Relaxed structures from a DFT study of the aqueous cleavage of the Zr-O bond of Zr(OH)3-OZr(OH)3 (a cluster model of ZrO2) by H3PO4; 3 further explicit waters

They can include metastable forms and fragments. Learned potentials proposed many of the starting structures.

The reactants' complex (15 H, 14 O, 1 P and 2 Zr atoms, singlet), relaxed in B3LYP-D4 in a continuum of water:
32
pbc="F F F"
O 2.089 -0.381 -2.102
Zr 0.064 0.595 -1.757
O -0.508 0.379 -3.642
O -1.416 1.833 -1.064
O -0.466 -1.094 -0.926
Zr 0.23 -2.412 0.396
O 0.807 -1.721 2.171
O -1.867 -2.341 1.362
O 2.082 -2.405 -0.536
O -1.998 2.252 1.39
P -1.543 1.163 2.446
O -1.849 1.897 3.843
O -2.437 -0.044 2.428
O -0.056 0.909 2.315
O 1.283 2.43 -2.575
O 1.189 1.342 0.086
O -0.171 -4.365 0.099
H 2.9 0.148 -2.073
H -0.392 0.844 -4.481
H -1.752 2.066 0.41
H 0.546 -0.79 2.368
H -2.613 -2.59 0.795
H 2.9 -2.744 -0.146
H -2.102 -1.448 1.773
H -1.287 2.672 4.013
H 2.219 -1.193 -1.493
H 2.091 1.006 0.205
H 1.952 2.84 -2.003
H -0.493 -4.958 0.794
H 1.681 2.374 -3.459
H -1.795 2.543 -1.603
H 0.709 1.194 0.967

The products' complex (15 H, 14 O, 1 P and 2 Zr atoms, singlet), relaxed in B3LYP-D4 in a continuum of water:
32
pbc="F F F"
O -0.327 -0.648 3.737
Zr -1.504 0.291 2.43
O -3.244 -0.683 2.611
O -1.087 -1.339 0.845
O 0.415 1.09 1.567
Zr 0.441 0.365 -2.327
O 0.642 1.584 -3.866
O 2.441 -0.353 -3.01
O -0.154 1.797 -0.984
O 3.535 -1.273 -0.869
P 2.334 -1.337 0.044
O 2.111 -2.909 0.343
O 2.405 -0.593 1.355
O 1.052 -0.887 -0.747
O -2.268 1.367 0.544
O -1.961 1.925 3.485
O -1.148 -0.706 -2.81
H 0.611 -0.874 3.668
H -3.547 -1.499 2.189
H -1.837 -1.651 0.316
H 1.304 1.941 -4.472
H 3.02 -0.725 -2.26
H -0.08 2.733 -1.224
H 2.989 0.2 -3.588
H 1.441 -3.082 1.026
H 0.347 1.443 0.643
H -2.552 2.66 3.271
H 1.196 0.451 1.548
H -1.671 -0.581 -3.616
H -1.565 1.556 -0.145
H -0.341 -1.179 0.211
H -2.994 0.916 0.085

An intermediate (15 H, 14 O, 1 P and 2 Zr atoms, singlet), relaxed in B3LYP-D4 in a continuum of water:
32
pbc="F F F"
O -0.759 2.234 0.628
Zr -1.902 0.624 0.173
O -3.659 1.427 -0.237
O -2.076 -0.005 2.106
O -0.234 -0.726 -0.065
Zr 1.698 -1.029 0.922
O 3.309 -0.584 1.992
O 0.392 -0.588 2.701
O 1.69 1.347 0.592
O 2.264 1.212 -2.148
P 2.052 -0.371 -2.415
O 0.57 -0.619 -2.69
O 2.407 -1.023 -1.026
O 2.991 -0.779 -3.504
O -2.962 -1.313 -0.569
O -1.403 0.936 -2.044
O 1.627 -2.992 1.18
H -0.887 3.129 0.282
H -4.398 1.373 -0.856
H 2.056 1.444 -1.211
H 3.731 0.21 2.348
H 0.729 -0.007 3.4
H 2.29 1.868 1.146
H -0.59 -0.374 2.569
H -0.074 -0.91 -1.023
H 0.779 1.779 0.642
H -0.629 0.395 -2.406
H -3.748 -1.253 -1.135
H 2.02 -3.61 1.811
H -2.428 -2.048 -0.912
H -2.733 -0.634 2.439
H -2.122 0.885 -2.692

An intermediate (15 H, 14 O, 1 P and 2 Zr atoms, singlet), relaxed in B3LYP-D4 in a continuum of water:
32
pbc="F F F"
O -0.058 3.596 0.648
Zr -0.761 2.101 -0.487
O -1.102 3.106 -2.177
O -3.014 2.598 -0.057
O 0.863 1.086 -0.956
Zr 1.796 -0.679 -1.022
O 1.635 -1.139 -2.955
O 2.478 -2.84 -0.352
O 1.941 -0.446 1.442
O 0.356 -3.652 1.097
P -0.517 -2.446 0.87
O -1.991 -3.011 0.544
O -0.604 -1.447 2.015
O -0.05 -1.679 -0.417
O -1.824 0.18 -1.136
O -1.171 1.067 1.507
O 3.721 -0.179 -0.907
H 0.275 3.56 1.555
H -1.818 3.693 -2.453
H -3.36 3.451 -0.368
H 2.299 -1.372 -3.618
H 3.324 -2.904 0.117
H 1.079 -0.682 1.859
H 1.794 -3.285 0.225
H -2.678 -2.323 0.51
H 2.11 0.475 1.692
H -0.987 0.088 1.674
H -2.708 -0.015 -0.787
H 4.46 -0.333 -0.303
H -1.245 -0.605 -0.925
H -3.331 2.492 0.855
H -0.913 1.542 2.311

An intermediate (15 H, 14 O, 1 P and 2 Zr atoms, singlet), relaxed in B3LYP-D4 in a continuum of water:
32
pbc="F F F"
O 0.468 -2.025 2.014
Zr -0.145 -0.186 2.635
O 1.674 0.788 2.568
O -0.539 0.085 4.568
O -0.783 0.936 1.14
Zr -0.084 1.261 -0.664
O 1.142 1.965 -2.489
O 1.602 2.221 0.433
O -3.029 -1.448 -0.005
O -0.916 -0.532 -1.522
P 0.386 -1.424 -1.497
O 0.177 -2.624 -0.492
O 1.368 -0.397 -0.878
O 0.759 -1.978 -2.836
O -2.312 -0.973 2.504
O 1.888 0.093 -4.213
O -1.426 2.576 -1.323
H 0.418 -2.814 2.575
H 1.765 1.728 1.316
H -1.166 0.692 4.985
H 0.792 2.706 -3.007
H 2.455 2.31 -0.02
H 1.518 -0.723 -3.785
H -2.627 -1.167 1.571
H 0.268 -2.388 0.496
H -2.299 -1.115 -0.581
H -2.562 -1.734 3.052
H 2.282 0.919 3.308
H 1.467 1.278 -3.148
H 2.847 -0.043 -4.234
H -3.811 -0.938 -0.266
H -1.576 2.95 -2.202

An intermediate (15 H, 14 O, 1 P and 2 Zr atoms, singlet), relaxed in B3LYP-D4 in a continuum of water:
32
pbc="F F F"
O -1.297 -0.858 4.438
Zr -0.598 -0.707 2.604
O -1.484 -2.318 1.662
O 1.221 -1.428 2.708
O -1.64 0.424 1.108
Zr -0.876 1.233 -0.723
O 0.117 1.943 -2.605
O -2.396 2.407 -1.073
O 2.852 -1.067 0.523
O -1.556 -0.525 -1.794
P -0.29 -1.425 -1.621
O -0.644 -2.687 -0.744
O 0.595 -0.434 -0.798
O 0.322 -1.911 -2.899
O 0.302 1.373 2.785
O 1.323 0.242 -4.176
O 0.497 2.295 0.359
H -2.185 -0.605 4.732
H -1.422 -3.184 2.094
H 1.89 -1.33 1.986
H -0.363 2.579 -3.157
H -3.182 2.788 -1.481
H 2.286 0.254 -4.067
H 3.396 -0.268 0.592
H -0.996 -2.511 0.204
H 2.069 -0.802 -0.025
H 1.144 1.433 3.264
H 0.441 1.822 1.886
H 0.615 1.316 -3.227
H 1.02 -0.614 -3.766
H -2.594 0.237 1.091
H 1.435 2.328 0.118

An intermediate (15 H, 14 O, 1 P and 2 Zr atoms, singlet), relaxed in B3LYP-D4 in a continuum of water:
32
pbc="F F F"
O -2.016 -1.857 0.502
Zr -1.67 -0.846 2.221
O -0.322 -2.561 2.692
O -2.68 -0.972 3.922
O -0.126 0.317 2.04
Zr 0.766 1.082 0.414
O 1.381 1.553 -1.715
O 1.773 2.596 1.206
O -0.924 2.111 -3.067
O 0.149 -1.083 -0.735
P 1.578 -1.764 -0.296
O 1.317 -2.839 0.733
O 2.212 -0.469 0.316
O 2.306 -2.214 -1.534
O -2.878 0.809 1.303
O 2.975 -0.104 -3.038
O -1.062 1.775 -0.229
H -2.463 -2.709 0.397
H 0.367 -2.693 1.944
H -2.493 -0.503 4.749
H 0.639 1.768 -2.332
H 2.001 3.46 0.835
H -1.042 2.957 -3.527
H 3.917 0.087 -2.91
H 0.164 -2.539 3.532
H -0.688 -1.52 -0.38
H -3.228 1.489 1.9
H -2.252 1.283 0.637
H 2.016 0.958 -2.214
H 2.798 -0.934 -2.513
H -1.264 1.438 -3.678
H -1.252 1.923 -1.175
